Relaxed structures from a DFT study of these cases:
- Si on Ir's site in IrAl (Pm-3m)
- Si on Al's site in IrAl (Pm-3m)

They can include metastable forms and reference structures, such as a clean host or a free molecule. Learned potentials proposed many of the starting structures, and made any amorphous part.

A periodic cell (Al108Ir107Si), relaxed in r2SCAN:
216
Lattice="8.9818 8.9818 8.9818 -8.9818 8.9818 -8.9818 -8.9818 -8.9818 8.9818" pbc="T T T"
Al -7.472 7.472 -7.472
Ir -8.982 5.983 -5.983
Ir -5.984 5.984 -5.984
Ir -5.983 8.982 -5.983
Al -10.478 4.491 -4.491
Al -7.485 4.491 -4.491
Al -4.491 4.491 -4.491
Al -7.489 7.489 -4.49
Al -4.491 7.485 -4.491
Al -4.491 10.478 -4.491
Ir -11.975 2.994 -2.994
Ir -8.982 2.994 -2.994
Ir -5.989 2.994 -2.994
Ir -2.998 2.998 -2.998
Ir -8.982 5.988 -2.991
Ir -5.988 5.988 -2.993
Ir -2.994 5.989 -2.994
Ir -5.988 8.982 -2.991
Ir -2.994 8.982 -2.994
Ir -2.994 11.975 -2.994
Al -13.471 1.493 -1.493
Al -10.476 1.497 -1.497
Al -7.487 1.497 -1.497
Al -4.492 1.493 -1.493
Al -1.509 1.509 -1.509
Al -10.479 4.491 -1.497
Al -7.484 4.491 -1.497
Al -4.491 4.491 -1.496
Al -1.493 4.492 -1.493
Al -7.485 7.485 -1.495
Al -4.491 7.484 -1.497
Al -1.497 7.487 -1.497
Al -4.491 10.479 -1.497
Al -1.497 10.476 -1.497
Al -1.493 13.471 -1.493
Ir -14.977 0 0
Ir -11.959 0 0
Ir -8.982 0 0
Ir -6.004 0 0
Ir -2.987 0 0
Si 0 0 0
Ir -11.973 2.994 0
Ir -8.982 2.995 0
Ir -5.991 2.994 0
Ir -2.998 2.998 0
Ir 0 2.987 0
Ir -8.982 5.986 0
Ir -5.988 5.988 0
Ir -2.994 5.991 0
Ir 0 6.004 0
Ir -5.986 8.982 0
Ir -2.995 8.982 0
Ir 0 8.982 0
Ir -2.994 11.973 0
Ir 0 11.959 0
Ir 0 14.977 0
Al -13.471 -1.493 1.493
Al -10.476 -1.497 1.497
Al -7.487 -1.497 1.497
Al -4.492 -1.493 1.493
Al -1.509 -1.509 1.509
Al -13.471 1.493 1.493
Al -10.476 1.497 1.497
Al -7.487 1.497 1.497
Al -4.492 1.493 1.493
Al -1.509 1.509 1.509
Al 1.509 1.509 1.509
Al -10.479 4.491 1.497
Al -7.484 4.491 1.497
Al -4.491 4.491 1.496
Al -1.493 4.492 1.493
Al 1.493 4.492 1.493
Al -7.485 7.485 1.495
Al -4.491 7.484 1.497
Al -1.497 7.487 1.497
Al 1.497 7.487 1.497
Al -4.491 10.479 1.497
Al -1.497 10.476 1.497
Al 1.497 10.476 1.497
Al -1.493 13.471 1.493
Al 1.493 13.471 1.493
Ir -11.975 -2.994 2.994
Ir -8.982 -2.994 2.994
Ir -5.989 -2.994 2.994
Ir -2.998 -2.998 2.998
Ir -11.973 0 2.994
Ir -8.982 0 2.995
Ir -5.991 0 2.994
Ir -2.998 0 2.998
Ir 0 0 2.987
Ir -11.975 2.994 2.994
Ir -8.982 2.994 2.994
Ir -5.989 2.994 2.994
Ir -2.998 2.998 2.998
Ir 0 2.998 2.998
Ir 2.998 2.998 2.998
Ir -8.982 5.988 2.991
Ir -5.988 5.988 2.993
Ir -2.994 5.989 2.994
Ir 0 5.991 2.994
Ir 2.994 5.989 2.994
Ir -5.988 8.982 2.991
Ir -2.994 8.982 2.994
Ir 0 8.982 2.995
Ir 2.994 8.982 2.994
Ir -2.994 11.975 2.994
Ir 0 11.973 2.994
Ir 2.994 11.975 2.994
Al -10.478 -4.491 4.491
Al -7.485 -4.491 4.491
Al -4.491 -4.491 4.491
Al -10.479 -1.497 4.491
Al -7.484 -1.497 4.491
Al -4.491 -1.496 4.491
Al -1.493 -1.493 4.492
Al -10.479 1.497 4.491
Al -7.484 1.497 4.491
Al -4.491 1.496 4.491
Al -1.493 1.493 4.492
Al 1.493 1.493 4.492
Al -10.478 4.491 4.491
Al -7.485 4.491 4.491
Al -4.491 4.491 4.491
Al -1.496 4.491 4.491
Al 1.496 4.491 4.491
Al 4.491 4.491 4.491
Al -7.489 7.489 4.49
Al -4.491 7.485 4.491
Al -1.497 7.484 4.491
Al 1.497 7.484 4.491
Al 4.491 7.485 4.491
Al -4.491 10.478 4.491
Al -1.497 10.479 4.491
Al 1.497 10.479 4.491
Al 4.491 10.478 4.491
Ir -8.982 -5.983 5.983
Ir -5.984 -5.984 5.984
Ir -8.982 -2.991 5.988
Ir -5.988 -2.993 5.988
Ir -2.994 -2.994 5.989
Ir -8.982 0 5.986
Ir -5.988 0 5.988
Ir -2.994 0 5.991
Ir 0 0 6.004
Ir -8.982 2.991 5.988
Ir -5.988 2.993 5.988
Ir -2.994 2.994 5.989
Ir 0 2.994 5.991
Ir 2.994 2.994 5.989
Ir -8.982 5.983 5.983
Ir -5.984 5.984 5.984
Ir -2.993 5.988 5.988
Ir 0 5.988 5.988
Ir 2.993 5.988 5.988
Ir 5.984 5.984 5.984
Ir -5.983 8.982 5.983
Ir -2.991 8.982 5.988
Ir 0 8.982 5.986
Ir 2.991 8.982 5.988
Ir 5.983 8.982 5.983
Al -7.472 -7.472 7.472
Al -7.489 -4.49 7.489
Al -4.491 -4.491 7.485
Al -7.485 -1.495 7.485
Al -4.491 -1.497 7.484
Al -1.497 -1.497 7.487
Al -7.485 1.495 7.485
Al -4.491 1.497 7.484
Al -1.497 1.497 7.487
Al 1.497 1.497 7.487
Al -7.489 4.49 7.489
Al -4.491 4.491 7.485
Al -1.497 4.491 7.484
Al 1.497 4.491 7.484
Al 4.491 4.491 7.485
Al -7.472 7.472 7.472
Al -4.49 7.489 7.489
Al -1.495 7.485 7.485
Al 1.495 7.485 7.485
Al 4.49 7.489 7.489
Al 7.472 7.472 7.472
Ir -5.983 -5.983 8.982
Ir -5.988 -2.991 8.982
Ir -2.994 -2.994 8.982
Ir -5.986 0 8.982
Ir -2.995 0 8.982
Ir 0 0 8.982
Ir -5.988 2.991 8.982
Ir -2.994 2.994 8.982
Ir 0 2.995 8.982
Ir 2.994 2.994 8.982
Ir -5.983 5.983 8.982
Ir -2.991 5.988 8.982
Ir 0 5.986 8.982
Ir 2.991 5.988 8.982
Ir 5.983 5.983 8.982
Al -4.491 -4.491 10.478
Al -4.491 -1.497 10.479
Al -1.497 -1.497 10.476
Al -4.491 1.497 10.479
Al -1.497 1.497 10.476
Al 1.497 1.497 10.476
Al -4.491 4.491 10.478
Al -1.497 4.491 10.479
Al 1.497 4.491 10.479
Al 4.491 4.491 10.478
Ir -2.994 -2.994 11.975
Ir -2.994 0 11.973
Ir 0 0 11.959
Ir -2.994 2.994 11.975
Ir 0 2.994 11.973
Ir 2.994 2.994 11.975
Al -1.493 -1.493 13.471
Al -1.493 1.493 13.471
Al 1.493 1.493 13.471
Ir 0 0 14.977

A periodic cell (Al107Ir108Si), relaxed in r2SCAN:
216
Lattice="8.9818 8.9818 8.9818 -8.9818 8.9818 -8.9818 -8.9818 -8.9818 8.9818" pbc="T T T"
Ir -8.983 5.993 -5.987
Ir -5.987 5.993 -5.987
Ir -6.015 9.009 -6.015
Al -10.48 4.49 -4.49
Al -7.485 4.491 -4.49
Al -4.49 4.49 -4.49
Al -7.485 7.487 -4.493
Al -4.494 7.488 -4.494
Al -4.493 10.479 -4.493
Ir -11.977 2.994 -2.992
Ir -8.982 2.994 -2.994
Ir -5.988 2.994 -2.994
Ir -2.992 2.994 -2.992
Ir -8.982 5.99 -2.996
Ir -5.988 5.99 -2.996
Ir -2.994 5.988 -2.994
Ir -5.987 8.981 -2.999
Ir -2.996 8.982 -2.996
Ir -2.996 11.976 -2.996
Al -13.475 1.497 -1.495
Al -10.479 1.497 -1.498
Al -7.485 1.497 -1.497
Al -4.491 1.497 -1.498
Al -1.495 1.497 -1.495
Al -10.478 4.492 -1.498
Al -7.485 4.491 -1.497
Al -4.491 4.492 -1.498
Al -1.494 4.488 -1.494
Al -7.485 7.484 -1.497
Al -4.49 7.484 -1.497
Al -1.498 7.485 -1.498
Al -4.49 10.479 -1.497
Al -1.497 10.479 -1.497
Al -1.498 13.472 -1.498
Ir -14.996 0.027 0.027
Ir -8.983 0 0
Ir -5.986 0 0
Ir 0.027 0.027 0.027
Ir -11.981 2.995 -0.001
Ir -8.983 2.994 0
Ir -5.986 2.994 0
Ir -2.988 2.995 -0.001
Ir 0.027 2.967 0.027
Ir -8.982 5.988 0
Ir -5.988 5.988 0
Ir -2.992 5.986 0
Ir -0.001 5.982 -0.001
Ir -5.988 8.982 -0.002
Ir -2.994 8.981 0
Ir 0 8.98 0
Ir -2.994 11.976 0
Ir 0 11.977 0
Ir -0.001 14.975 -0.001
Al -13.475 -1.495 1.497
Al -10.479 -1.498 1.497
Al -7.485 -1.497 1.497
Al -4.491 -1.498 1.497
Al -1.495 -1.495 1.497
Al -13.444 1.497 1.497
Al -10.477 1.497 1.497
Al -7.485 1.497 1.497
Al -4.492 1.497 1.497
Al -1.525 1.497 1.497
Si 1.497 1.497 1.497
Al -10.479 4.491 1.497
Al -7.485 4.491 1.497
Al -4.491 4.491 1.497
Al -1.495 4.489 1.497
Al 1.497 4.519 1.497
Al -7.485 7.485 1.497
Al -4.49 7.484 1.497
Al -1.498 7.485 1.497
Al 1.497 7.486 1.497
Al -4.491 10.479 1.497
Al -1.497 10.479 1.497
Al 1.497 10.479 1.497
Al -1.498 13.473 1.497
Al 1.497 13.471 1.497
Al 1.497 16.438 1.497
Ir -11.977 -2.992 2.994
Ir -8.982 -2.994 2.994
Ir -5.988 -2.994 2.994
Ir -2.992 -2.992 2.994
Ir -11.981 -0.001 2.995
Ir -8.983 0 2.994
Ir -5.986 0 2.994
Ir -2.988 -0.001 2.995
Ir 0.027 0.027 2.967
Ir -11.981 2.995 2.995
Ir -8.983 2.994 2.994
Ir -5.986 2.994 2.994
Ir -2.988 2.995 2.995
Ir 0.027 2.967 2.967
Ir 2.967 2.967 2.967
Ir -8.982 5.988 2.994
Ir -5.988 5.988 2.994
Ir -2.992 5.986 2.994
Ir -0.001 5.982 2.995
Ir 2.995 5.982 2.995
Ir -5.988 8.982 2.996
Ir -2.994 8.981 2.994
Ir 0 8.98 2.994
Ir 2.994 8.98 2.994
Ir -2.994 11.976 2.994
Ir 0 11.977 2.994
Ir 2.994 11.977 2.994
Al -10.48 -4.49 4.49
Al -7.485 -4.49 4.491
Al -4.49 -4.49 4.49
Al -10.478 -1.498 4.492
Al -7.485 -1.497 4.491
Al -4.491 -1.498 4.492
Al -1.494 -1.494 4.488
Al -10.479 1.497 4.491
Al -7.485 1.497 4.491
Al -4.491 1.497 4.491
Al -1.495 1.497 4.489
Al 1.497 1.497 4.519
Al -10.478 4.492 4.492
Al -7.485 4.491 4.491
Al -4.491 4.492 4.492
Al -1.494 4.488 4.488
Al 1.497 4.489 4.489
Al 4.488 4.488 4.488
Al -7.485 7.484 4.491
Al -4.49 7.484 4.49
Al -1.498 7.485 4.492
Al 1.497 7.485 4.491
Al 4.492 7.485 4.492
Al -4.49 10.479 4.491
Al -1.497 10.479 4.491
Al 1.497 10.479 4.491
Al 4.491 10.479 4.491
Ir -8.983 -5.987 5.993
Ir -5.987 -5.987 5.993
Ir -8.982 -2.996 5.99
Ir -5.988 -2.996 5.99
Ir -2.994 -2.994 5.988
Ir -8.982 0 5.988
Ir -5.988 0 5.988
Ir -2.992 0 5.986
Ir -0.001 -0.001 5.982
Ir -8.982 2.994 5.988
Ir -5.988 2.994 5.988
Ir -2.992 2.994 5.986
Ir -0.001 2.995 5.982
Ir 2.995 2.995 5.982
Ir -8.982 5.99 5.99
Ir -5.988 5.99 5.99
Ir -2.994 5.988 5.988
Ir 0 5.986 5.986
Ir 2.994 5.986 5.986
Ir 5.988 5.988 5.988
Ir -5.987 8.981 5.993
Ir -2.996 8.982 5.99
Ir 0 8.981 5.988
Ir 2.994 8.981 5.988
Ir 5.99 8.982 5.99
Al -7.485 -4.493 7.487
Al -4.494 -4.494 7.488
Al -7.485 -1.497 7.484
Al -4.49 -1.497 7.484
Al -1.498 -1.498 7.485
Al -7.485 1.497 7.485
Al -4.49 1.497 7.484
Al -1.498 1.497 7.485
Al 1.497 1.497 7.486
Al -7.485 4.491 7.484
Al -4.49 4.49 7.484
Al -1.498 4.492 7.485
Al 1.497 4.491 7.485
Al 4.492 4.492 7.485
Al -7.485 7.487 7.487
Al -4.494 7.488 7.488
Al -1.497 7.484 7.484
Al 1.497 7.484 7.484
Al 4.49 7.484 7.484
Al 7.488 7.488 7.488
Ir -6.015 -6.015 9.009
Ir -5.987 -2.999 8.981
Ir -2.996 -2.996 8.982
Ir -5.988 -0.002 8.982
Ir -2.994 0 8.981
Ir 0 0 8.98
Ir -5.988 2.996 8.982
Ir -2.994 2.994 8.981
Ir 0 2.994 8.98
Ir 2.994 2.994 8.98
Ir -5.987 5.993 8.981
Ir -2.996 5.99 8.982
Ir 0 5.988 8.981
Ir 2.994 5.988 8.981
Ir 5.99 5.99 8.982
Ir -2.999 8.981 8.981
Ir 5.993 8.981 8.981
Al -4.493 -4.493 10.479
Al -4.49 -1.497 10.479
Al -1.497 -1.497 10.479
Al -4.491 1.497 10.479
Al -1.497 1.497 10.479
Al 1.497 1.497 10.479
Al -4.49 4.491 10.479
Al -1.497 4.491 10.479
Al 1.497 4.491 10.479
Al 4.491 4.491 10.479
Ir -2.996 -2.996 11.976
Ir -2.994 0 11.976
Ir 0 0 11.977
Ir -2.994 2.994 11.976
Ir 0 2.994 11.977
Ir 2.994 2.994 11.977
Al -1.498 -1.498 13.472
Al -1.498 1.497 13.473
Al 1.497 1.497 13.471
Ir -0.001 -0.001 14.975
Al 1.497 1.497 16.438
